Relaxed structures from a DFT study of gaseous Hf(NMe2)3(NEtMe); name: tris(dimethylamido)(ethylmethylamido)hafnium

They can include metastable forms and fragments. An ion may have rearranged or come apart. Learned potentials proposed many of the starting structures.

The neutral form of Hf(NMe2)3(NEtMe) (9 C, 26 H, 1 Hf and 4 N atoms, singlet), relaxed in ωB97X-D3(BJ):
40
pbc="F F F"
Hf -0.144 -0.035 0.159
C -0.437 -0.304 3.231
N 0.147 0.44 2.135
C 0.92 1.579 2.583
H -1.118 0.321 3.843
H 0.337 -0.712 3.913
H -1.027 -1.157 2.856
H 1.337 2.127 1.721
H 1.771 1.275 3.226
H 0.308 2.294 3.169
C -3.146 -0.267 -0.846
N -2.008 -0.839 -0.16
C -2.269 -2.174 0.34
H -2.905 0.738 -1.227
H -4.028 -0.173 -0.181
H -3.457 -0.884 -1.714
H -2.56 -2.871 -0.472
H -1.365 -2.596 0.815
H -3.079 -2.19 1.096
C 1.015 -2.333 -1.461
N 1.226 -1.484 -0.305
C 2.454 -1.791 0.396
H 0.965 -3.406 -1.183
H 0.063 -2.08 -1.96
H 1.823 -2.224 -2.211
H 2.478 -2.843 0.747
H 2.564 -1.143 1.279
H 3.345 -1.644 -0.248
C 1.841 1.075 -2.577
C 0.923 2.157 -2.026
N 0.093 1.67 -0.947
C -0.829 2.673 -0.442
H 2.503 0.679 -1.792
H 2.467 1.471 -3.392
H 1.256 0.231 -2.975
H 1.532 3.019 -1.68
H 0.286 2.55 -2.846
H -1.435 2.267 0.394
H -1.543 3.018 -1.215
H -0.305 3.564 -0.043

The cation of Hf(NMe2)3(NEtMe) (9 C, 26 H, 1 Hf and 4 N atoms, charge +1, doublet), relaxed in ωB97X-D3(BJ):
40
pbc="F F F"
Hf -0.235 -0.249 -0.422
C -1.351 -3.277 -0.267
N -1.446 -1.831 -0.167
C -2.796 -1.365 0.133
H -1.622 -3.764 0.687
H -2.029 -3.665 -1.047
H -0.328 -3.579 -0.531
H -3.522 -1.664 -0.644
H -3.154 -1.746 1.106
H -2.826 -0.257 0.19
C -2.29 1.544 -2.155
N -1.044 1.26 -1.467
C -0.061 2.333 -1.577
H -2.784 2.443 -1.74
H -2.984 0.696 -2.062
H -2.12 1.723 -3.231
H 0.228 2.532 -2.624
H -0.433 3.275 -1.135
H 0.869 2.07 -1.031
C 2.63 -0.213 -1.891
N 1.646 -0.713 -0.948
C 2.106 -1.88 -0.204
H 3.554 0.112 -1.377
H 2.911 -0.99 -2.624
H 2.229 0.645 -2.451
H 2.999 -1.652 0.407
H 2.352 -2.728 -0.867
H 1.319 -2.238 0.491
C 2.262 1.225 2.097
C 1.071 0.352 2.519
N -0.06 0.621 1.653
C -1.042 1.533 2.179
H 2.558 1.004 1.06
H 2.02 2.295 2.18
H 3.115 1.014 2.757
H 0.801 0.544 3.57
H 1.34 -0.711 2.416
H -1.575 1.045 3.017
H -0.548 2.43 2.595
H -1.763 1.828 1.406

The anion of Hf(NMe2)3(NEtMe) (9 C, 26 H, 1 Hf and 4 N atoms, charge -1, doublet), relaxed in ωB97X-D3(BJ):
40
pbc="F F F"
Hf -0.384 -0.143 0.461
C 0.029 0.56 3.668
N 0.427 0.606 2.289
C 1.683 1.302 2.134
H -0.091 1.578 4.112
H 0.771 0.028 4.311
H -0.935 0.036 3.764
H 1.985 1.333 1.072
H 2.517 0.82 2.697
H 1.633 2.359 2.486
C -2.749 -0.285 -1.68
N -1.817 -1.015 -0.859
C -2.174 -2.411 -0.796
H -2.476 0.782 -1.718
H -3.796 -0.35 -1.303
H -2.772 -0.666 -2.729
H -2.152 -2.896 -1.801
H -1.473 -2.963 -0.148
H -3.197 -2.574 -0.387
C 1.25 -2.377 -1.043
N 1.058 -1.659 0.194
C 2.033 -2.061 1.18
H 1.176 -3.479 -0.901
H 0.487 -2.088 -1.782
H 2.251 -2.186 -1.495
H 1.991 -3.155 1.384
H 1.856 -1.536 2.13
H 3.078 -1.844 0.856
C 0.738 0.882 -2.583
C 0.145 2.073 -1.837
N -0.312 1.727 -0.518
C -0.813 2.88 0.191
H 1.586 0.455 -2.023
H 1.095 1.179 -3.583
H -0.014 0.086 -2.701
H 0.91 2.884 -1.785
H -0.686 2.501 -2.449
H -1.141 2.595 1.206
H -1.681 3.354 -0.32
H -0.038 3.673 0.306
